Relaxed surfaces of Cs2Li2SSe (P-6m2)

Miller indices refer to the conventional cell with roughly a = 4.4 Å, c = 10.6 Å. A slab's termination, or an adsorbate's site, needn't be the most stable one. Unless it was free, the lattice is the bulk crystal's, which may come from another functional.

A (10-11) slab (16 Cs, 16 Li, 8 S and 8 Se atoms), relaxed in r2SCAN with the first 18 atoms held:
48
Lattice="8.7488 0 0 2.1872 11.3141 0 0 0 30.6587" pbc="T T F"
S 4.374 9.2 13.268
S 8.749 9.2 13.268
Cs 2.187 6.323 13.585
Cs 6.562 6.323 13.585
Se 4.374 3.332 13.862
Se 8.749 3.332 13.862
Li 2.187 2.909 15.052
Li 6.562 2.909 15.052
Cs 2.187 11.231 15.329
Cs 6.562 11.231 15.329
Li 4.374 8.354 15.647
Li 8.749 8.354 15.647
S 2.187 7.932 16.837
S 6.562 7.932 16.837
Cs 4.374 5.055 17.155
Cs 8.749 5.055 17.155
Se 2.187 2.063 17.432
Se 6.562 2.063 17.432
Cs 8.772 2.241 8.45
Cs 4.437 7.081 8.929
Cs 8.759 7.222 8.988
S 6.556 9.834 10.069
S 2.18 10.27 10.125
Se 6.632 4.628 10.189
Se 2.152 4.665 10.207
Li 4.365 9.723 10.856
Li 8.742 9.764 10.883
Li 4.388 4.263 11.314
Li 8.763 4.315 11.479
Cs 2.315 1.407 11.656
Cs 6.448 1.417 11.665
Li 6.557 9.335 12.313
Li 2.187 9.492 12.334
Li 4.357 1.616 18.643
Li 8.767 1.737 18.64
Cs 4.296 9.871 18.914
Cs 8.826 9.867 18.909
Li 6.549 7.052 19.071
Li 2.175 7.105 19.24
S 4.41 6.627 20.246
S 8.673 6.606 20.25
Cs 6.495 3.892 20.789
Se 4.416 0.522 21.139
Se 8.771 1.042 21.12
Cs 2.153 4.149 21.102
Li 2.187 0.608 21.831
Li 6.638 0.526 21.889
Cs 6.542 8.155 22.352

A (11-22) slab (12 Cs, 12 Li, 6 S and 6 Se atoms), relaxed in r2SCAN with the first 14 atoms held:
36
Lattice="7.5767 0 0 0 11.5236 0 0 0 28.5673" pbc="T T F"
Cs 0 0.749 12.237
Cs 3.788 6.624 12.283
Se 2.526 3.271 13.272
Li 5.051 3.271 13.272
S 1.263 9.033 13.272
Li 6.314 9.033 13.272
Cs 0 5.793 14.307
Cs 3.788 11.442 14.26
Li 1.263 2.441 15.295
Se 6.314 2.441 15.295
Li 2.526 8.203 15.295
S 5.051 8.203 15.295
Cs 3.788 4.963 16.33
Cs 0 10.612 16.284
Cs 7.552 1.729 8.233
Cs 4.009 0.3 8.94
Cs 0.163 6.647 8.933
Se 2.364 3.873 9.049
S 1.265 10.219 9.425
Li 3.86 3.542 10.85
Li 7.395 9.459 10.975
Li 1.122 3.793 11.191
Se 6.228 3.98 11.205
Li 2.633 9.636 11.295
S 5.117 9.764 11.431
S 1.328 7.471 17.136
Li 6.422 7.6 17.273
Se 2.44 1.732 17.363
Li 4.911 1.919 17.376
Li 3.607 7.776 17.592
Li 0.072 2.17 17.717
S 5.053 7.017 19.142
Se 6.152 1.839 19.518
Cs 0.22 5.412 19.628
Cs 3.952 10.588 19.635
Cs 3.764 3.983 20.334

A (10-12) slab (10 Cs, 10 Li, 5 S and 5 Se atoms), relaxed in r2SCAN with the first 6 atoms held:
30
Lattice="4.3744 0 0 0 13.0792 0 0 0 29.7611" pbc="T T F"
Se 0 1.419 14.366
Li 2.187 7.959 14.366
Cs 0 10.813 14.845
Cs 2.187 4.373 14.916
Li 2.187 0.687 15.395
S 0 7.227 15.395
Cs 2.187 8.575 7.448
Se 0 5.93 8.17
Cs 0 2.436 8.5
Li 2.187 5.229 9.051
S 0 11.023 9.531
Li 2.187 10.425 10.156
Se 2.187 3.527 11.119
Li 0 9.818 11.523
Cs 2.187 0 11.723
Cs 0 6.519 11.67
Li 0 2.856 12.253
S 2.187 9.381 12.407
Li 0 5.846 17.445
Se 2.187 12.319 17.536
Cs 0 2.22 17.899
Cs 2.187 8.657 17.894
S 2.187 5.197 18.48
Li 0 11.689 18.636
Li 2.187 3.53 20.377
Se 0 10.016 20.666
Cs 0 6.135 21.049
S 0 2.798 21.176
Li 2.187 9.899 21.373
Cs 2.187 0.316 21.677

A (11-23) slab (24 Cs, 24 Li, 12 S and 12 Se atoms), relaxed in r2SCAN with the first 26 atoms held:
72
Lattice="13.0792 0 0 -4.3891 14.5038 0 0 0 27.556" pbc="T T F"
Cs 4.373 1.323 11.915
Cs 2.178 8.575 11.915
Se 0.687 1.527 12.349
Li -0.776 6.362 12.349
Se -1.507 8.779 12.349
Li -2.97 13.614 12.349
Cs 8.618 6.566 12.783
Cs 6.424 13.818 12.783
S 5.764 4.383 13.28
Li 5.032 6.8 13.28
S 3.569 11.635 13.28
Li 2.838 14.052 13.28
Cs 2.178 4.617 13.778
Cs -0.016 11.869 13.778
Li 12.304 2.404 14.212
Se 11.572 4.821 14.212
Li 10.109 9.656 14.212
Se 9.377 12.073 14.212
Cs 8.618 2.608 14.645
Cs 6.424 9.86 14.645
S 5.764 0.425 15.143
Li 5.032 2.842 15.143
S 3.569 7.677 15.143
Li 2.838 10.094 15.143
Cs 2.178 0.659 15.641
Cs -0.016 7.911 15.641
Cs 2.323 5.826 7.814
Cs 6.586 2.128 8.331
Cs 4.281 9.691 8.287
Cs 10.387 6.618 8.474
Se 0.765 9.143 8.452
Se 3 2.46 8.588
Li 3.092 0.143 8.931
Cs 8.33 14.363 9.064
Li -0.509 10.802 9.664
S 7.916 4.805 9.858
S 5.806 12.12 9.92
Li -0.258 7.889 10.221
Se -1.763 12.783 10.316
Li 1.375 3.111 10.406
Se 0.195 5.421 10.367
Cs 8.682 10.331 10.765
Li 6.116 5.909 10.87
Li 3.948 13.179 10.886
Cs 10.702 3.075 10.989
S 5.632 8.187 11.438
S 7.845 0.94 11.474
Li 7.143 3.32 11.568
Li 5.022 10.586 11.58
Li 10.061 5.868 16.021
Li 7.902 13.094 16.03
Se 11.632 0.971 16.109
Se 9.581 8.289 16.23
Cs 4.274 13.264 16.459
Li 11.159 3.313 16.614
Li 8.927 10.573 16.67
Cs 6.298 6.173 16.827
S 1.761 10.945 16.964
Li 0.731 13.353 16.967
S 3.832 3.618 17.095
Li 2.445 8.506 17.123
Se 9.25 4.297 17.769
Li 2.68 5.565 17.773
Se 7.072 11.575 17.87
Li 3.443 1.781 18.374
Cs 6.704 1.965 18.402
S -0.831 14.054 18.671
S 1.582 7.293 18.847
Cs -0.778 10.673 18.983
Cs 8.723 14.322 19.249
Cs 4.184 9.922 19.347
Cs -1.723 6.532 19.354

A (0001) slab (4 Cs, 4 Li, 2 S and 2 Se atoms), relaxed in r2SCAN with the first 2 atoms held:
12
Lattice="4.3744 0 0 0 7.5767 0 0 0 27.0411" pbc="T T F"
Cs 0 0 13.398
Cs 2.187 3.788 13.398
Cs 0 7.442 8.548
S 2.187 1.216 10.646
Li 0 2.68 10.583
S 0 5.093 10.923
Li 2.187 6.167 10.856
Li 0 5.143 16.045
Se 2.187 6.291 15.974
Se 0 2.566 16.302
Li 2.187 1.164 16.362
Cs 2.187 4 18.514

A (10-12) slab (14 Cs, 14 Li, 7 S and 7 Se atoms), relaxed in r2SCAN with the first 12 atoms held:
42
Lattice="4.3744 0 0 0 13.0792 0 0 0 35.937" pbc="T T F"
Cs 2.187 4.373 14.916
Li 2.187 0.687 15.395
S 0 7.227 15.395
Li 0 5.764 17.454
Se 2.187 12.304 17.454
Cs 2.187 8.618 17.933
Cs 0 2.178 18.004
S 2.187 5.032 18.483
Li 0 11.572 18.483
Li 2.187 3.569 20.542
Se 0 10.109 20.542
Cs 0 6.424 21.021
Cs 2.187 8.607 7.437
Se 0 5.954 8.146
Cs 0 2.48 8.47
Li 2.187 5.257 9.03
S 0 10.957 9.568
Li 2.187 10.358 10.21
Se 2.187 3.542 11.089
Cs 0 6.541 11.65
Li 0 9.812 11.595
Cs 2.187 13.075 11.699
Li 0 2.877 12.222
S 2.187 9.368 12.469
Se 0 1.444 14.336
Li 2.187 7.894 14.415
Cs 0 10.827 14.888
Cs 2.187 13.072 21.111
S 0 2.867 21.545
Li 2.187 9.362 21.616
Li 0 1.486 23.617
Se 2.187 7.941 23.75
Cs 2.187 4.292 24.077
Cs 0 10.936 24.066
S 2.187 0.844 24.657
Li 0 7.311 24.836
Li 2.187 12.247 26.549
Se 0 5.632 26.854
Cs 0 1.771 27.233
S 0 11.511 27.34
Li 2.187 5.522 27.565
Cs 2.187 9.03 27.83
